Relaxed structures from a DFT study of the etch step (*N)3Si(NH2) + HCl(g) → (*N)2SiCl(NH2) + *NH (HCl breaking the Si-N back bond) on amorphous Si3N4 with 4.3 NH2 and 4.3 NH per nm²

They can include metastable forms and reference structures, such as a clean host or a free molecule. Learned potentials proposed many of the starting structures, and made any amorphous part.

A slab (ClH29N46Si31), relaxed in r2SCAN+rVV10 with the first 39 atoms held:
107
Lattice="10.7284 0 0 0.5929 10.8538 0 0 0 25" pbc="T T F"
H 2.188 4.547 6
H 5.754 2.33 6.18
H 10.494 4.261 6.169
H 3.997 7.335 6.398
H 6.981 8.052 6.418
H 3.483 2.948 6.589
H 6.258 10.457 6.727
H 5.228 4.859 6.786
Si 1.007 4.577 6.898
H 1.956 8.568 7.009
H 10.335 1.802 7.179
N 3.734 6.919 7.282
Si 5.192 1.868 7.478
N 3.711 2.662 7.536
N 8.811 6.255 7.483
H 2.967 10.382 7.474
N 5.474 0.144 7.553
H 8.732 0.884 7.606
H 11.187 8.916 7.608
N 0.959 6.191 7.706
Si 7.428 7.49 7.714
N 8.138 0.096 7.828
Si 4.791 5.75 7.882
Si 2.231 7.385 7.867
N 10.335 8.554 8.019
N 1.193 3.546 8.275
Si 10.277 6.88 8.401
N 3.258 10.443 8.433
Si 10.619 2.415 8.501
N 6.178 6.616 8.522
Si 6.697 0.455 8.707
N 6.376 2.136 8.839
Si 2.889 3.427 8.774
Si 9.291 9.658 8.783
Si 8.696 4.95 8.914
N 7.897 8.588 8.904
N 9.094 3.269 8.985
N 3.942 4.813 9.137
N 2.371 7.853 9.543
N 0.531 1.121 9.545
Si 2.247 0.785 9.619
Si 3.492 9.259 9.63
Si 7.507 3.025 9.839
N 9.798 5.966 9.781
N 7.273 4.736 9.889
N 3.012 2.281 10.038
N 4.984 8.625 10
Si 6.644 8.914 10.044
Si 6.429 6.198 10.216
N 7.106 10.529 10.344
N 9.648 10.509 10.318
Si 3.92 5.104 10.825
N 3.439 10.563 10.803
Si 10.532 0.251 10.89
Si 1.966 7.074 11.1
N 7.043 7.584 11.097
N 5.016 6.285 11.243
N 2.297 5.35 11.268
N 7.825 2.445 11.445
Si 10.035 5.744 11.435
Si 8.426 10.327 11.514
Si 3.708 2.437 11.6
N 4.629 3.804 11.607
Si 4.709 7.943 11.618
N 0.969 9.668 11.608
N 10.555 4.107 11.775
N 0.384 7.047 11.76
N 3.04 7.991 12.14
N 4.764 1.265 12.233
N 10.53 1.367 12.244
Si 9.458 2.78 12.27
Si 4.389 10.704 12.266
Si 1.426 4.34 12.422
Si 10.636 8.569 12.429
N 8.959 8.85 12.376
H 5.139 3.994 12.469
N 8.722 6 12.493
Si 7.92 7.491 12.549
Si 6.492 1.785 12.56
N 5.272 9.277 12.586
N 2.288 2.741 12.74
Si 2.149 9.355 12.841
N 7.407 0.384 12.899
H 8.627 5.318 13.24
Si 1.225 1.333 13.295
N 2.947 10.824 13.301
H 5.746 9.107 13.467
H 2.815 2.937 13.677
H 7.896 10.687 13.739
N 6.258 2.917 13.786
N 9.074 3.262 13.883
N 0.861 8.816 13.872
N 1.361 4.991 13.992
N 7.035 7.607 14.032
H 7 3.536 14.073
H 1.244 5.991 14.064
H 6.433 6.832 14.284
H 5.455 2.894 14.417
H 9.924 3.562 14.36
H 8.636 2.559 14.465
H 2.017 4.642 14.691
H 0.938 8.214 14.678
H 7.586 7.86 14.841
N 0.73 1.761 14.855
H 10.706 1.225 15.261
H 1.477 1.93 15.524
Cl 3.582 3.154 15.457

A slab (ClH29N46Si31), relaxed in r2SCAN+rVV10 with the first 39 atoms held:
107
Lattice="10.7284 0 0 0.5929 10.8538 0 0 0 25" pbc="T T F"
H 2.188 4.547 6
H 5.754 2.33 6.18
H 10.494 4.261 6.169
H 3.997 7.335 6.398
H 6.981 8.052 6.418
H 3.483 2.948 6.589
H 6.258 10.457 6.727
H 5.228 4.859 6.786
Si 1.007 4.577 6.898
H 1.956 8.568 7.009
H 10.335 1.802 7.179
N 3.734 6.919 7.282
Si 5.192 1.868 7.478
N 3.711 2.662 7.536
N 8.811 6.255 7.483
H 2.967 10.382 7.474
N 5.474 0.144 7.553
H 8.732 0.884 7.606
H 11.187 8.916 7.608
N 0.959 6.191 7.706
Si 7.428 7.49 7.714
N 8.138 0.096 7.828
Si 4.791 5.75 7.882
Si 2.231 7.385 7.867
N 10.335 8.554 8.019
N 1.193 3.546 8.275
Si 10.277 6.88 8.401
N 3.258 10.443 8.433
Si 10.619 2.415 8.501
N 6.178 6.616 8.522
Si 6.697 0.455 8.707
N 6.376 2.136 8.839
Si 2.889 3.427 8.774
Si 9.291 9.658 8.783
Si 8.696 4.95 8.914
N 7.897 8.588 8.904
N 9.094 3.269 8.985
N 3.942 4.813 9.137
N 2.371 7.853 9.543
N 0.531 1.121 9.545
Si 2.247 0.785 9.618
Si 3.492 9.259 9.63
Si 7.507 3.025 9.839
N 9.799 5.966 9.781
N 7.273 4.736 9.889
N 3.012 2.281 10.038
N 4.984 8.625 10
Si 6.644 8.914 10.044
Si 6.429 6.198 10.216
N 7.105 10.529 10.344
N 9.647 10.51 10.318
Si 3.92 5.104 10.825
N 3.439 10.563 10.803
Si 10.531 0.251 10.89
Si 1.966 7.075 11.1
N 7.043 7.585 11.097
N 5.016 6.285 11.243
N 2.297 5.35 11.267
N 7.824 2.445 11.446
Si 10.035 5.744 11.436
Si 8.426 10.328 11.514
Si 3.708 2.437 11.6
N 4.627 3.804 11.608
Si 4.709 7.943 11.619
N 0.969 9.669 11.607
N 10.555 4.108 11.778
N 0.384 7.047 11.76
N 3.04 7.991 12.14
N 4.764 1.265 12.232
N 10.529 1.367 12.243
Si 9.458 2.78 12.271
Si 4.389 10.704 12.266
Si 1.427 4.34 12.423
Si 10.636 8.569 12.428
N 8.959 8.851 12.375
H 5.138 3.994 12.469
N 8.721 6 12.493
Si 7.921 7.491 12.549
Si 6.491 1.785 12.56
N 5.272 9.277 12.586
N 2.287 2.74 12.739
Si 2.149 9.355 12.842
N 7.406 0.384 12.899
H 8.63 5.321 13.243
Si 1.224 1.333 13.295
N 2.946 10.824 13.301
H 5.748 9.107 13.466
H 2.814 2.933 13.677
H 7.892 10.687 13.738
N 6.255 2.917 13.785
N 9.072 3.262 13.884
N 0.86 8.816 13.872
N 1.372 4.993 13.993
N 7.039 7.611 14.033
H 6.996 3.536 14.076
H 1.273 5.995 14.067
H 6.443 6.834 14.294
H 5.452 2.89 14.416
H 9.921 3.557 14.363
H 8.63 2.558 14.463
H 2.017 4.629 14.694
H 0.935 8.215 14.678
H 7.593 7.873 14.838
N 0.726 1.759 14.854
H 10.695 1.226 15.252
H 1.47 1.918 15.527
Cl 3.577 3.13 15.46

A slab (ClH29N46Si31), relaxed in r2SCAN+rVV10 with the first 39 atoms held:
107
Lattice="10.7284 0 0 0.5929 10.8538 0 0 0 25" pbc="T T F"
H 2.188 4.547 6
H 5.754 2.33 6.18
H 10.494 4.261 6.169
H 3.997 7.335 6.398
H 6.981 8.052 6.418
H 3.483 2.948 6.589
H 6.258 10.457 6.727
H 5.228 4.859 6.786
Si 1.007 4.577 6.898
H 1.956 8.568 7.009
H 10.335 1.802 7.179
N 3.734 6.919 7.282
Si 5.192 1.868 7.478
N 3.711 2.662 7.536
N 8.811 6.255 7.483
H 2.967 10.382 7.474
N 5.474 0.144 7.553
H 8.732 0.884 7.606
H 11.187 8.916 7.608
N 0.959 6.191 7.706
Si 7.428 7.49 7.714
N 8.138 0.096 7.828
Si 4.791 5.75 7.882
Si 2.231 7.385 7.867
N 10.335 8.554 8.019
N 1.193 3.546 8.275
Si 10.277 6.88 8.401
N 3.258 10.443 8.433
Si 10.619 2.415 8.501
N 6.178 6.616 8.522
Si 6.697 0.455 8.707
N 6.376 2.136 8.839
Si 2.889 3.427 8.774
Si 9.291 9.658 8.783
Si 8.696 4.95 8.914
N 7.897 8.588 8.904
N 9.094 3.269 8.985
N 3.942 4.813 9.137
N 2.371 7.853 9.543
Si 2.268 0.795 9.615
N 0.542 1.14 9.568
Si 3.485 9.26 9.63
Si 7.499 3.028 9.845
N 9.798 5.97 9.783
N 7.276 4.74 9.895
N 3.092 2.256 9.987
N 4.979 8.629 9.999
Si 6.639 8.918 10.039
Si 6.423 6.199 10.216
N 7.102 10.53 10.344
N 9.641 10.521 10.317
Si 3.919 5.093 10.827
N 3.427 10.56 10.81
Si 10.523 0.259 10.891
Si 1.964 7.061 11.104
N 7.03 7.592 11.101
N 5.01 6.283 11.244
N 2.294 5.339 11.282
Si 10.03 5.747 11.44
N 7.802 2.462 11.468
Si 8.419 10.34 11.514
Si 3.675 2.446 11.61
N 4.641 3.795 11.602
Si 4.707 7.942 11.614
N 0.962 9.676 11.606
N 10.512 4.11 11.782
N 11.109 7.048 11.766
N 3.037 7.988 12.138
N 4.752 1.266 12.232
N 10.487 1.347 12.282
Si 9.438 2.777 12.275
Si 4.394 10.706 12.26
Si 1.431 4.243 12.377
Si 10.634 8.572 12.426
N 8.957 8.861 12.374
N 2.212 2.689 12.527
H 5.079 4.008 12.495
N 8.729 6.03 12.511
Si 7.912 7.511 12.549
Si 6.457 1.786 12.575
N 5.261 9.274 12.59
Si 2.147 9.352 12.826
N 7.392 0.391 12.902
Si 1.31 1.372 13.137
H 8.527 5.307 13.191
N 2.939 10.821 13.307
H 5.755 9.113 13.463
H 7.88 10.687 13.738
N 6.2 2.871 13.849
N 9.104 3.241 13.911
N 0.864 8.816 13.876
N 1.323 4.764 14.016
N 7.027 7.629 14.034
H 6.917 3.493 14.181
H 1.054 5.724 14.181
H 9.808 3.841 14.329
H 6.389 6.878 14.267
H 5.382 2.813 14.456
H 8.669 2.614 14.572
H 2.108 4.503 14.618
H 0.978 8.137 14.615
H 7.589 7.837 14.849
N 1.006 1.715 14.9
H 0.265 2.392 15.064
H 1.939 2.141 15.307
H 0.794 0.855 15.402
Cl 3.504 3.006 15.826

A slab (ClH29N46Si31), relaxed in r2SCAN+rVV10 with the first 39 atoms held:
107
Lattice="10.7284 0 0 0.5929 10.8538 0 0 0 25" pbc="T T F"
H 2.188 4.547 6
H 5.754 2.33 6.18
H 10.494 4.261 6.169
H 3.997 7.335 6.398
H 6.981 8.052 6.418
H 3.483 2.948 6.589
H 6.258 10.457 6.727
H 5.228 4.859 6.786
Si 1.007 4.577 6.898
H 1.956 8.568 7.009
H 10.335 1.802 7.179
N 3.734 6.919 7.282
Si 5.192 1.868 7.478
N 3.711 2.662 7.536
N 8.811 6.255 7.483
H 2.967 10.382 7.474
N 5.474 0.144 7.553
H 8.732 0.884 7.606
H 11.187 8.916 7.608
N 0.959 6.191 7.706
Si 7.428 7.49 7.714
N 8.138 0.096 7.828
Si 4.791 5.75 7.882
Si 2.231 7.385 7.867
N 10.335 8.554 8.019
N 1.193 3.546 8.275
Si 10.277 6.88 8.401
N 3.258 10.443 8.433
Si 10.619 2.415 8.501
N 6.178 6.616 8.522
Si 6.697 0.455 8.707
N 6.376 2.136 8.839
Si 2.889 3.427 8.774
Si 9.291 9.658 8.783
Si 8.696 4.95 8.914
N 7.897 8.588 8.904
N 9.094 3.269 8.985
N 3.942 4.813 9.137
N 2.371 7.853 9.543
Si 2.253 0.786 9.638
N 0.536 1.146 9.572
Si 3.499 9.254 9.627
Si 7.467 3.049 9.825
N 9.811 5.966 9.783
N 7.273 4.751 9.868
N 3.041 2.272 10.017
N 4.999 8.624 9.992
Si 6.663 8.911 10.054
Si 6.443 6.206 10.208
N 9.669 10.432 10.305
N 7.122 10.531 10.345
Si 3.935 5.088 10.831
N 3.441 10.549 10.829
Si 10.495 0.298 10.886
Si 1.998 7.067 11.133
N 7.105 7.564 11.078
N 5.032 6.282 11.244
N 2.324 5.327 11.352
Si 10.08 5.78 11.437
N 7.698 2.562 11.458
Si 8.447 10.327 11.516
Si 3.693 2.44 11.603
N 4.678 3.781 11.566
Si 4.718 7.933 11.599
N 0.406 7.11 11.747
N 0.992 9.815 11.74
N 10.542 4.13 11.797
N 10.182 1.415 12.136
N 4.798 1.258 12.167
Si 9.331 2.887 12.236
N 3.066 8.026 12.151
Si 4.516 10.657 12.204
Si 1.441 4.179 12.436
N 8.992 8.876 12.431
Si 6.465 1.804 12.536
H 5.127 3.988 12.455
N 8.785 6.034 12.522
Si 7.955 7.508 12.548
Si 10.689 8.619 12.474
N 5.417 9.235 12.504
N 2.33 2.672 12.702
N 7.406 0.416 12.876
Si 2.218 9.432 12.896
H 10.149 0.942 13.031
H 8.626 5.328 13.234
H 5.747 9.055 13.448
N 3.257 10.721 13.453
H 7.918 10.733 13.726
N 6.159 2.846 13.853
N 9.01 3.309 13.89
N 0.949 8.802 13.916
Si 2.309 1.475 13.978
N 1.274 4.802 14.047
N 7.051 7.574 14.037
H 0.721 5.648 14.114
H 6.872 3.427 14.262
H 9.874 3.606 14.339
H 6.509 6.748 14.261
H 5.373 2.609 14.452
H 8.617 2.566 14.456
H 2.139 4.953 14.551
H 1.092 8.083 14.611
H 7.615 7.813 14.842
Cl 0.564 1.371 15.113
N 3.524 1.924 15.131
H 3.32 2.799 15.599
H 3.663 1.222 15.848

A slab (ClH29N46Si31), relaxed in r2SCAN+rVV10 with the first 39 atoms held:
107
Lattice="10.7284 0 0 0.5929 10.8538 0 0 0 25" pbc="T T F"
H 2.188 4.547 6
H 5.754 2.33 6.18
H 10.494 4.261 6.169
H 3.997 7.335 6.398
H 6.981 8.052 6.418
H 3.483 2.948 6.589
H 6.258 10.457 6.727
H 5.228 4.859 6.786
Si 1.007 4.577 6.898
H 1.956 8.568 7.009
H 10.335 1.802 7.179
N 3.734 6.919 7.282
Si 5.192 1.868 7.478
N 3.711 2.662 7.536
N 8.811 6.255 7.483
H 2.967 10.382 7.474
N 5.474 0.144 7.553
H 8.732 0.884 7.606
H 11.187 8.916 7.608
N 0.959 6.191 7.706
Si 7.428 7.49 7.714
N 8.138 0.096 7.828
Si 4.791 5.75 7.882
Si 2.231 7.385 7.867
N 10.335 8.554 8.019
N 1.193 3.546 8.275
Si 10.277 6.88 8.401
N 3.258 10.443 8.433
Si 10.619 2.415 8.501
N 6.178 6.616 8.522
Si 6.697 0.455 8.707
N 6.376 2.136 8.839
Si 2.889 3.427 8.774
Si 9.291 9.658 8.783
Si 8.696 4.95 8.914
N 7.897 8.588 8.904
N 9.094 3.269 8.985
N 3.942 4.813 9.137
N 2.371 7.853 9.543
Si 2.251 0.785 9.638
N 0.535 1.147 9.576
Si 3.497 9.255 9.628
Si 7.467 3.049 9.822
N 9.814 5.963 9.786
N 7.272 4.751 9.866
N 3.047 2.267 10.008
N 4.997 8.626 9.993
Si 6.661 8.911 10.052
Si 6.443 6.206 10.208
N 9.669 10.428 10.306
N 7.121 10.53 10.345
Si 3.932 5.091 10.832
N 3.437 10.549 10.833
Si 10.494 0.294 10.889
Si 1.995 7.075 11.131
N 7.103 7.565 11.076
N 5.031 6.282 11.243
N 2.317 5.336 11.342
Si 10.085 5.774 11.443
N 7.699 2.559 11.453
Si 8.445 10.324 11.516
Si 3.687 2.434 11.596
N 4.662 3.781 11.574
Si 4.715 7.933 11.6
N 0.991 9.81 11.741
N 10.554 4.125 11.805
N 0.408 7.108 11.76
N 10.176 1.408 12.14
N 3.064 8.03 12.15
N 4.795 1.257 12.163
Si 9.335 2.887 12.225
Si 4.515 10.655 12.206
Si 1.472 4.19 12.434
N 8.989 8.873 12.433
Si 6.465 1.803 12.53
H 5.099 3.988 12.47
N 8.779 6.029 12.515
Si 7.951 7.504 12.545
Si 10.686 8.619 12.48
N 5.415 9.234 12.505
N 2.303 2.642 12.668
N 7.404 0.415 12.873
Si 2.216 9.433 12.898
H 10.125 0.931 13.032
H 8.621 5.33 13.231
H 5.748 9.054 13.449
N 3.256 10.719 13.463
H 7.912 10.732 13.724
N 6.161 2.84 13.848
N 8.984 3.311 13.877
N 0.944 8.817 13.922
Si 2.32 1.479 13.961
N 1.549 4.898 14.014
N 7.04 7.565 14.029
H 1.211 5.847 14.094
H 6.859 3.445 14.244
H 6.459 6.759 14.225
H 9.824 3.633 14.341
H 5.377 2.6 14.448
H 8.593 2.566 14.442
H 1.074 8.13 14.65
H 1.239 4.351 14.806
H 7.605 7.76 14.846
Cl 0.57 1.431 15.116
N 3.516 2.005 15.092
H 3.409 2.982 15.341
H 3.577 1.457 15.941

A slab (ClH29N46Si31), relaxed in r2SCAN+rVV10 with the first 39 atoms held:
107
Lattice="10.7284 0 0 0.5929 10.8538 0 0 0 25" pbc="T T F"
H 2.188 4.547 6
H 5.754 2.33 6.18
H 10.494 4.261 6.169
H 3.997 7.335 6.398
H 6.981 8.052 6.418
H 3.483 2.948 6.589
H 6.258 10.457 6.727
H 5.228 4.859 6.786
Si 1.007 4.577 6.898
H 1.956 8.568 7.009
H 10.335 1.802 7.179
N 3.734 6.919 7.282
Si 5.192 1.868 7.478
N 3.711 2.662 7.536
N 8.811 6.255 7.483
H 2.967 10.382 7.474
N 5.474 0.144 7.553
H 8.732 0.884 7.606
H 11.187 8.916 7.608
N 0.959 6.191 7.706
Si 7.428 7.49 7.714
N 8.138 0.096 7.828
Si 4.791 5.75 7.882
Si 2.231 7.385 7.867
N 10.335 8.554 8.019
N 1.193 3.546 8.275
Si 10.277 6.88 8.401
N 3.258 10.443 8.433
Si 10.619 2.415 8.501
N 6.178 6.616 8.522
Si 6.697 0.455 8.707
N 6.376 2.136 8.839
Si 2.889 3.427 8.774
Si 9.291 9.658 8.783
Si 8.696 4.95 8.914
N 7.897 8.588 8.904
N 9.094 3.269 8.985
N 3.942 4.813 9.137
N 2.371 7.853 9.543
Si 2.253 0.786 9.642
N 0.537 1.155 9.585
Si 3.499 9.254 9.628
Si 7.459 3.052 9.83
N 9.809 5.968 9.781
N 7.271 4.753 9.859
N 3.047 2.274 10.016
N 4.999 8.622 9.996
Si 6.662 8.909 10.053
Si 6.446 6.207 10.208
N 9.673 10.429 10.304
N 7.123 10.529 10.345
Si 3.942 5.084 10.833
N 3.44 10.547 10.83
Si 10.486 0.313 10.899
Si 2.005 7.06 11.132
N 7.117 7.561 11.075
N 5.036 6.28 11.243
N 2.33 5.321 11.347
Si 10.091 5.774 11.424
N 7.664 2.589 11.474
Si 8.447 10.303 11.511
Si 3.695 2.438 11.603
N 4.682 3.783 11.595
Si 4.716 7.93 11.603
N 0.415 7.102 11.75
N 10.55 4.127 11.787
N 0.989 9.829 11.752
N 4.798 1.254 12.142
N 10.153 1.432 12.15
Si 9.299 2.905 12.241
N 3.065 8.024 12.15
Si 4.517 10.654 12.203
Si 1.443 4.171 12.43
N 9.009 8.867 12.426
H 5.108 4.027 12.485
N 8.761 6.008 12.484
Si 7.966 7.506 12.543
Si 10.7 8.615 12.47
N 5.416 9.23 12.504
Si 6.462 1.774 12.556
N 2.326 2.66 12.692
N 7.362 0.359 12.853
Si 2.22 9.43 12.897
H 10.062 0.946 13.035
H 8.858 5.488 13.344
H 5.744 9.062 13.449
N 3.258 10.717 13.455
H 7.605 0.022 13.77
N 8.907 3.21 13.895
N 0.955 8.79 13.917
Si 2.282 1.468 13.971
N 6.137 2.699 13.975
N 1.307 4.799 14.043
N 7.105 7.56 14.047
H 8.124 3.824 14.055
H 0.776 5.659 14.112
H 5.244 2.429 14.395
H 6.662 6.716 14.383
H 9.694 3.461 14.481
H 2.191 4.95 14.516
H 1.109 8.057 14.595
H 6.864 2.659 14.674
H 7.562 8.042 14.807
Cl 0.523 1.371 15.077
N 3.477 1.926 15.138
H 3.291 2.821 15.573
H 3.597 1.242 15.876

A slab (ClH29N46Si31), relaxed in r2SCAN+rVV10 with the first 39 atoms held:
107
Lattice="10.7284 0 0 0.5929 10.8538 0 0 0 25" pbc="T T F"
H 2.188 4.547 6
H 5.754 2.33 6.18
H 10.494 4.26 6.169
H 3.997 7.335 6.398
H 6.981 8.052 6.418
H 3.483 2.948 6.589
H 6.258 10.457 6.727
H 5.228 4.858 6.786
Si 1.007 4.578 6.898
H 1.956 8.568 7.009
H 10.335 1.802 7.178
N 3.734 6.919 7.282
Si 5.192 1.868 7.478
N 3.711 2.662 7.536
N 8.811 6.255 7.483
H 2.967 10.382 7.474
N 5.474 0.144 7.553
H 8.732 0.884 7.606
H 11.187 8.916 7.608
N 0.959 6.191 7.706
Si 7.428 7.49 7.714
N 8.138 0.096 7.828
Si 4.791 5.75 7.882
Si 2.231 7.385 7.867
N 10.335 8.554 8.019
N 1.193 3.546 8.276
Si 10.277 6.88 8.401
N 3.258 10.443 8.433
Si 10.619 2.415 8.501
N 6.178 6.616 8.522
Si 6.696 0.455 8.708
N 6.376 2.136 8.84
Si 2.89 3.427 8.774
Si 9.291 9.658 8.783
Si 8.696 4.95 8.914
N 7.897 8.588 8.904
N 9.094 3.269 8.985
N 3.942 4.813 9.137
N 2.371 7.853 9.543
Si 2.255 0.785 9.637
N 0.538 1.147 9.575
Si 3.499 9.255 9.629
Si 7.467 3.051 9.822
N 9.806 5.972 9.783
N 7.271 4.751 9.864
N 3.057 2.266 10.005
N 4.998 8.623 9.994
Si 6.662 8.911 10.054
Si 6.442 6.206 10.208
N 9.668 10.43 10.305
N 7.121 10.532 10.347
Si 3.932 5.087 10.834
N 3.444 10.551 10.83
Si 10.495 0.294 10.888
Si 1.997 7.067 11.135
N 7.104 7.565 11.078
N 5.031 6.279 11.244
N 2.319 5.326 11.349
Si 10.079 5.778 11.433
N 7.691 2.572 11.461
Si 8.447 10.322 11.517
Si 3.68 2.431 11.601
N 4.665 3.779 11.592
Si 4.715 7.933 11.601
N 0.991 9.811 11.742
N 10.543 4.129 11.773
N 0.407 7.103 11.757
N 10.166 1.409 12.134
N 4.792 1.261 12.184
Si 9.339 2.892 12.233
N 3.064 8.027 12.151
Si 4.507 10.656 12.215
Si 1.44 4.168 12.429
N 8.992 8.874 12.433
Si 6.463 1.8 12.521
H 5.053 4.009 12.503
N 8.769 6.022 12.506
Si 7.954 7.505 12.547
Si 10.689 8.616 12.478
N 5.414 9.235 12.508
N 2.297 2.638 12.658
N 7.394 0.41 12.876
Si 2.215 9.434 12.903
H 10.164 0.948 13.036
H 8.678 5.361 13.269
H 5.733 9.052 13.455
N 3.249 10.727 13.456
H 7.921 10.725 13.726
N 6.235 2.864 13.874
N 9.064 3.316 13.898
N 0.946 8.802 13.919
Si 2.288 1.491 13.984
N 1.282 4.742 14.049
N 7.059 7.57 14.04
H 7.042 3.45 14.068
H 0.968 5.694 14.178
H 9.934 3.675 14.293
H 6.523 6.743 14.276
H 8.753 2.557 14.492
H 1.084 8.099 14.63
H 5.972 2.381 14.725
H 2.027 4.521 14.697
H 4.118 2.747 14.786
H 7.619 7.83 14.842
Cl 0.569 1.285 15.136
N 3.361 2.172 15.12
H 3.536 1.757 16.02
